Relaxed structures: I41/amd Sn(100) on Pnma SrNbO3(100)

5 cells of Sn(100) on 2 of SrNbO3(100), with [010] along [001]; the film is strained by +1.1% and −2.6% in the plane and +1.0% along its normal. The learned potential PET-MAD placed the film on the substrate, for up to three pairs of terminations. DFT then relaxed up to 6 Å on each side of the interface, with the rest of the substrate held and the rest of the film rigid, and the same atoms of each slab alone.

The interface (Nb20O60Sn40Sr20), relaxed in r2SCAN+rVV10:
140
Lattice="5.6838 0 0 0 16.1028 0 0 0 38.4" pbc="T T F"
Sr 5.605 6.038 6.677
Sr 5.605 14.09 6.677
O 1.275 4.211 7.659
O 1.273 7.862 7.661
O 1.275 12.262 7.659
O 1.273 15.913 7.661
O 4.202 4.373 7.891
O 4.206 7.698 7.889
O 4.202 12.424 7.891
O 4.206 15.75 7.889
Sr 2.745 2.022 8.525
Sr 2.745 10.074 8.525
Nb 5.667 0.027 9.04
O 5.426 2.015 9.033
Nb 5.668 4.01 9.043
Nb 5.667 8.079 9.04
O 5.426 10.067 9.033
Nb 5.668 12.062 9.043
Sr 2.745 6.042 9.086
Sr 2.745 14.093 9.086
O 0.199 6.037 9.364
O 0.199 14.089 9.364
O 1.602 0.308 10.344
O 1.603 3.712 10.342
O 1.602 8.359 10.344
O 1.603 11.763 10.342
O 4.48 4.084 10.714
O 4.48 7.995 10.711
O 4.48 12.135 10.714
O 4.48 16.046 10.711
Sr 0.01 2.014 11.828
O 2.659 6.04 11.807
Sr 0.01 10.065 11.828
O 2.659 14.091 11.807
Nb 2.839 0.031 11.9
Nb 2.839 3.996 11.9
Nb 2.839 8.082 11.9
Nb 2.839 12.047 11.9
Sr 5.635 6.04 11.967
Sr 5.635 14.091 11.967
O 3.044 2.014 12.067
O 3.044 10.065 12.067
O 1.285 0.128 13.186
O 1.285 3.897 13.186
O 1.285 8.18 13.186
O 1.285 11.949 13.186
O 4.127 4.154 13.459
O 4.127 7.923 13.459
O 4.127 12.205 13.459
O 4.127 15.975 13.459
Nb 0 0 14.741
Sr 2.84 2.013 14.682
Nb 0 4.026 14.741
O 0.179 6.039 14.724
Nb 0 8.051 14.741
Sr 2.84 10.064 14.682
Nb 0 12.077 14.741
O 0.179 14.09 14.724
O 5.505 2.013 14.759
Sr 2.844 6.039 14.801
O 5.505 10.064 14.759
Sr 2.844 14.09 14.801
O 1.544 0.094 16.015
O 1.53 3.927 16.017
O 1.539 8.175 16.025
O 1.522 11.971 16.078
O 4.377 7.912 16.243
O 4.369 12.215 16.226
O 4.369 4.147 16.274
O 4.381 15.985 16.255
O 2.936 2.02 17.509
O 2.675 6.045 17.458
O 3.031 10.067 17.51
O 2.724 14.09 17.474
Sr 5.635 2.018 17.582
Nb 2.808 4.056 17.592
Nb 2.864 8.029 17.565
Sr 0.036 10.105 17.586
Nb 2.901 12.105 17.606
Nb 2.84 16.082 17.57
Sr 5.675 6.016 17.651
Sr 0.025 14.066 17.666
O 1.317 0.107 18.859
O 1.25 3.911 18.859
O 1.367 8.227 18.879
O 4.174 0.043 19.03
O 4.21 7.995 19.021
O 1.47 11.944 18.978
O 4.333 12.094 18.99
O 4.099 4.042 19.087
Sr 2.736 2.025 20.137
O 0.112 6.047 20.147
Sr 2.974 10.061 20.148
O 5.592 2.014 20.208
O 5.599 10.055 20.192
O 0.067 14.113 20.17
Nb 0.019 8.002 20.309
Nb 5.64 16.061 20.332
Nb 5.588 4.069 20.391
Nb 0.084 12.106 20.42
Sn 1.581 7.34 22.741
Sn 4.072 15.299 22.733
Sn 1.56 4.071 22.803
Sn 4.288 5.6 22.768
Sn 4.078 12.072 22.817
Sn 1.344 13.712 22.816
Sn 1.361 0.733 22.893
Sn 4.334 8.717 22.911
Sn 1.263 10.539 22.914
Sn 4.383 2.414 22.959
Sn 1.412 4.198 25.71
Sn 4.275 5.448 25.714
Sn 1.429 7.437 25.691
Sn 4.265 11.903 25.72
Sn 1.379 13.831 25.747
Sn 4.243 15.162 25.675
Sn 1.385 0.961 25.763
Sn 4.241 2.26 25.811
Sn 4.283 8.662 25.784
Sn 1.414 10.667 25.786
Sn 1.41 0.587 28.713
Sn 4.251 2.623 28.712
Sn 1.41 3.808 28.713
Sn 4.251 5.844 28.712
Sn 1.41 7.029 28.713
Sn 4.251 9.064 28.712
Sn 1.41 10.249 28.713
Sn 4.251 12.285 28.712
Sn 1.41 13.47 28.713
Sn 4.251 15.505 28.712
Sn 1.409 0.951 31.678
Sn 4.252 2.272 31.68
Sn 1.409 4.172 31.678
Sn 4.252 5.493 31.68
Sn 1.409 7.393 31.678
Sn 4.252 8.713 31.68
Sn 1.409 10.613 31.678
Sn 4.252 11.934 31.68
Sn 1.409 13.834 31.678
Sn 4.252 15.154 31.68

The strained slab of I41/amd Sn(100) alone (Sn40), relaxed in r2SCAN+rVV10:
40
Lattice="5.6838 0 0 0 16.1028 0 0 0 22.4" pbc="T T F"
Sn 1.425 0.798 6.787
Sn 4.267 2.462 6.786
Sn 1.424 4.018 6.787
Sn 4.266 5.682 6.786
Sn 1.424 7.239 6.787
Sn 4.266 8.903 6.786
Sn 1.424 10.459 6.787
Sn 4.267 12.123 6.786
Sn 1.425 13.68 6.786
Sn 4.267 15.344 6.786
Sn 1.425 0.921 9.709
Sn 4.267 2.343 9.709
Sn 1.424 4.141 9.709
Sn 4.266 5.563 9.709
Sn 1.424 7.362 9.709
Sn 4.266 8.784 9.709
Sn 1.424 10.582 9.709
Sn 4.267 12.005 9.709
Sn 1.424 13.803 9.708
Sn 4.267 15.225 9.709
Sn 1.427 0.614 12.679
Sn 4.269 2.65 12.678
Sn 1.427 3.835 12.679
Sn 4.269 5.87 12.678
Sn 1.427 7.055 12.679
Sn 4.269 9.091 12.678
Sn 1.427 10.276 12.679
Sn 4.269 12.312 12.678
Sn 1.427 13.496 12.679
Sn 4.269 15.532 12.678
Sn 1.427 0.978 15.643
Sn 4.27 2.299 15.645
Sn 1.427 4.199 15.643
Sn 4.27 5.519 15.645
Sn 1.427 7.419 15.643
Sn 4.27 8.74 15.645
Sn 1.427 10.64 15.643
Sn 4.27 11.961 15.645
Sn 1.427 13.86 15.643
Sn 4.27 15.181 15.645

The interface (Nb20O60Sn40Sr20), relaxed in r2SCAN+rVV10:
140
Lattice="5.6838 0 0 0 16.1028 0 0 0 38.4" pbc="T T F"
O 4.549 4.094 6.998
O 4.548 7.982 6.998
O 4.549 12.146 6.998
O 4.548 16.034 6.998
Sr 0.08 2.014 7.827
Sr 0.08 10.065 7.827
Nb 3.015 4.044 8.012
O 2.626 6.039 7.988
Nb 3.015 8.032 8.013
Nb 3.015 12.095 8.012
O 2.626 14.091 7.988
Nb 3.015 16.083 8.013
O 2.966 2.013 8.092
Sr 0.088 6.037 8.06
O 2.966 10.065 8.092
Sr 0.088 14.089 8.06
O 1.205 0.122 9.215
O 1.206 3.905 9.215
O 1.205 8.174 9.215
O 1.206 11.957 9.215
O 3.987 4.153 9.72
O 3.985 7.921 9.721
O 3.987 12.205 9.72
O 3.985 15.972 9.721
Nb 5.682 0.005 10.833
Sr 2.817 2.01 10.762
Nb 5.682 4.022 10.834
O 0.174 6.039 10.812
Nb 5.682 8.057 10.833
Sr 2.817 10.062 10.762
Nb 5.682 12.073 10.834
O 0.174 14.091 10.812
O 5.512 2.014 10.866
O 5.512 10.065 10.866
Sr 2.819 6.035 10.96
Sr 2.819 14.086 10.96
O 1.557 0.128 12.132
O 1.557 3.897 12.132
O 1.557 8.18 12.132
O 1.557 11.949 12.132
O 4.399 4.154 12.404
O 4.399 7.923 12.404
O 4.399 12.205 12.404
O 4.399 15.975 12.404
Sr 0.002 2.013 13.627
Sr 0.002 10.064 13.627
Nb 2.842 0 13.687
O 3.021 2.013 13.704
Nb 2.842 4.026 13.687
O 2.663 6.039 13.669
Sr 5.681 6.039 13.746
Nb 2.842 8.051 13.687
O 3.021 10.064 13.704
Nb 2.842 12.077 13.687
O 2.663 14.09 13.669
Sr 5.681 14.09 13.746
O 1.285 0.128 14.97
O 1.285 3.897 14.97
O 1.285 8.18 14.97
O 1.285 11.949 14.97
O 4.155 12.162 15.243
O 4.155 16.015 15.245
O 4.158 4.122 15.259
O 4.157 7.952 15.258
O 0.142 14.088 16.439
Sr 2.875 2.014 16.48
O 0.155 6.037 16.491
Sr 2.873 10.056 16.484
Nb 0.025 12.084 16.547
Nb 0.025 16.092 16.548
O 5.577 2.01 16.595
Nb 0.033 4.022 16.56
Sr 2.891 6.038 16.622
Nb 0.034 8.05 16.562
O 5.573 10.062 16.596
Sr 2.887 14.086 16.576
O 1.752 0.026 17.558
O 1.744 3.968 17.616
O 1.737 8.104 17.623
O 1.742 12.043 17.562
O 4.519 12.189 18.131
O 4.528 15.986 18.135
O 4.535 4.12 18.169
O 4.526 7.947 18.168
O 2.975 1.982 19.122
O 2.973 10.086 19.12
O 2.837 6.03 19.22
O 2.822 14.088 19.187
Nb 2.697 -0.001 19.336
Nb 2.707 12.07 19.335
Sr 5.535 2.006 19.43
Nb 2.722 4.005 19.396
Nb 2.731 8.06 19.402
Sr 5.537 10.063 19.433
Sr 5.618 6.035 19.555
Sr 5.511 14.082 19.647
O 1.096 0.049 20.18
O 1.128 3.976 20.249
O 1.098 12.024 20.189
O 1.127 8.089 20.256
Sn 3.872 12.222 22.18
Sn 3.864 15.848 22.219
Sn 3.765 2.884 22.279
Sn 3.768 9.158 22.28
Sn 3.67 6.058 22.403
Sn 1.027 12.066 22.932
Sn 1.03 15.176 22.92
Sn 0.945 2.292 22.989
Sn 0.933 8.831 23.038
Sn 0.859 5.557 23.072
Sn 3.834 3.106 25.343
Sn 3.835 12.718 25.344
Sn 3.838 15.994 25.331
Sn 3.814 6.292 25.419
Sn 3.826 9.501 25.384
Sn 0.988 0.925 25.601
Sn 0.992 4.131 25.643
Sn 0.973 7.352 25.629
Sn 0.974 10.618 25.595
Sn 0.973 13.831 25.574
Sn 0.972 1.468 28.516
Sn 3.815 2.653 28.517
Sn 0.972 4.689 28.516
Sn 3.815 5.874 28.517
Sn 0.972 7.91 28.516
Sn 3.815 9.094 28.517
Sn 0.972 11.13 28.516
Sn 3.815 12.315 28.517
Sn 0.972 14.351 28.516
Sn 3.815 15.535 28.517
Sn 0.973 1.117 31.483
Sn 3.814 3.017 31.482
Sn 0.973 4.338 31.483
Sn 3.814 6.238 31.482
Sn 0.973 7.559 31.483
Sn 3.814 9.458 31.482
Sn 0.973 10.779 31.483
Sn 3.814 12.679 31.482
Sn 0.973 14 31.483
Sn 3.814 15.899 31.482

The interface (Nb20O60Sn40Sr20), relaxed in r2SCAN+rVV10:
140
Lattice="5.6838 0 0 0 16.1028 0 0 0 38.4" pbc="T T F"
Sr 4.826 6.044 6.558
Sr 4.826 14.095 6.558
O 2.255 6.033 6.763
O 2.255 14.084 6.763
O 0.246 0.058 6.942
O 2.414 2.017 6.919
O 0.241 3.975 6.945
O 0.246 8.11 6.942
O 2.414 10.068 6.919
O 0.241 12.027 6.945
Nb 2.117 0.074 7.038
Nb 2.113 3.967 7.038
Nb 2.117 8.125 7.038
Nb 2.113 12.018 7.038
O 3.728 4.17 8.173
O 3.731 7.903 8.166
O 3.728 12.222 8.173
O 3.731 15.954 8.166
Nb 0.002 0.024 9.028
Nb 5.683 4.001 9.03
Nb 0.002 8.075 9.028
Nb 5.683 12.052 9.03
O 0.048 6.038 9.055
O 0.048 14.09 9.055
O 5.55 2.013 9.22
O 5.55 10.064 9.22
Sr 2.952 2.011 9.434
Sr 2.952 10.063 9.434
Sr 2.766 6.038 9.49
Sr 2.766 14.089 9.49
O 1.512 0.087 10.506
O 1.513 3.934 10.505
O 1.512 8.139 10.506
O 1.513 11.985 10.505
O 4.449 4.12 10.803
O 4.447 7.958 10.8
O 4.449 12.171 10.803
O 4.447 16.009 10.8
Nb 2.842 0 12.03
Sr 0.002 2.013 11.971
O 3.021 2.013 12.048
Nb 2.842 4.026 12.03
O 2.663 6.039 12.013
Nb 2.842 8.051 12.03
Sr 0.002 10.064 11.971
O 3.021 10.064 12.048
Nb 2.842 12.077 12.03
O 2.663 14.09 12.013
Sr 5.681 6.039 12.09
Sr 5.681 14.09 12.09
O 1.285 0.128 13.313
O 1.285 3.897 13.313
O 1.285 8.18 13.313
O 1.285 11.949 13.313
O 4.127 4.154 13.586
O 4.127 7.923 13.586
O 4.127 12.205 13.586
O 4.127 15.975 13.586
O 0.174 6.039 14.751
O 0.174 14.089 14.75
Sr 2.864 2.012 14.926
O 5.538 2.012 14.923
Nb 0.006 4.049 14.926
Nb 0.009 8.028 14.926
Sr 2.871 10.065 14.929
O 5.537 10.064 14.921
Nb 0.008 12.1 14.927
Nb 0.006 16.079 14.927
Sr 2.866 6.04 15.021
Sr 2.865 14.089 15.023
O 1.58 0.071 16.072
O 1.581 3.954 16.071
O 1.58 8.132 16.077
O 1.579 11.996 16.078
O 4.322 4.149 16.295
O 4.323 7.923 16.292
O 4.323 12.206 16.291
O 4.322 15.979 16.296
O 2.945 2.012 17.503
O 2.983 10.064 17.507
O 2.658 6.039 17.735
O 2.658 14.089 17.737
Sr 5.605 2.013 17.802
Nb 2.836 4.061 17.813
Nb 2.848 8.015 17.818
Sr 5.63 10.064 17.799
Nb 2.847 12.113 17.821
Nb 2.835 16.067 17.816
O 1.378 3.764 18.949
O 1.377 0.262 18.951
O 1.398 8.332 18.95
O 1.399 11.795 18.954
O 4.181 0.155 19.075
O 4.181 3.871 19.074
O 4.199 8.182 19.081
O 4.2 11.945 19.079
Sr 0.053 6.034 19.431
Sr 0.05 14.095 19.435
Sr 2.736 2.018 20.307
Sr 2.824 10.057 20.313
Sn 1.321 6.931 22.736
Sn 1.31 13.254 22.737
Sn 4.16 5.232 22.769
Sn 4.162 14.988 22.794
Sn 1.308 0.392 23.003
Sn 1.306 3.692 23.006
Sn 4.147 11.754 23.029
Sn 4.165 8.438 23.062
Sn 1.115 10.104 23.133
Sn 4.339 2.048 23.169
Sn 1.312 6.717 25.725
Sn 1.301 13.154 25.729
Sn 4.151 5.44 25.751
Sn 4.157 15.109 25.77
Sn 1.332 0.271 25.888
Sn 1.318 3.465 25.886
Sn 4.141 8.7 25.919
Sn 4.127 11.89 25.903
Sn 4.141 2.255 25.972
Sn 1.314 9.906 25.951
Sn 1.311 0.653 28.832
Sn 4.154 1.837 28.834
Sn 1.311 3.873 28.832
Sn 4.154 5.058 28.834
Sn 1.311 7.094 28.832
Sn 4.154 8.278 28.834
Sn 1.311 10.314 28.832
Sn 4.154 11.499 28.834
Sn 1.311 13.535 28.832
Sn 4.154 14.72 28.834
Sn 1.312 0.302 31.8
Sn 4.153 2.201 31.798
Sn 1.312 3.522 31.8
Sn 4.153 5.422 31.798
Sn 1.312 6.743 31.8
Sn 4.153 8.643 31.798
Sn 1.312 9.963 31.8
Sn 4.153 11.863 31.798
Sn 1.312 13.184 31.8
Sn 4.153 15.084 31.798
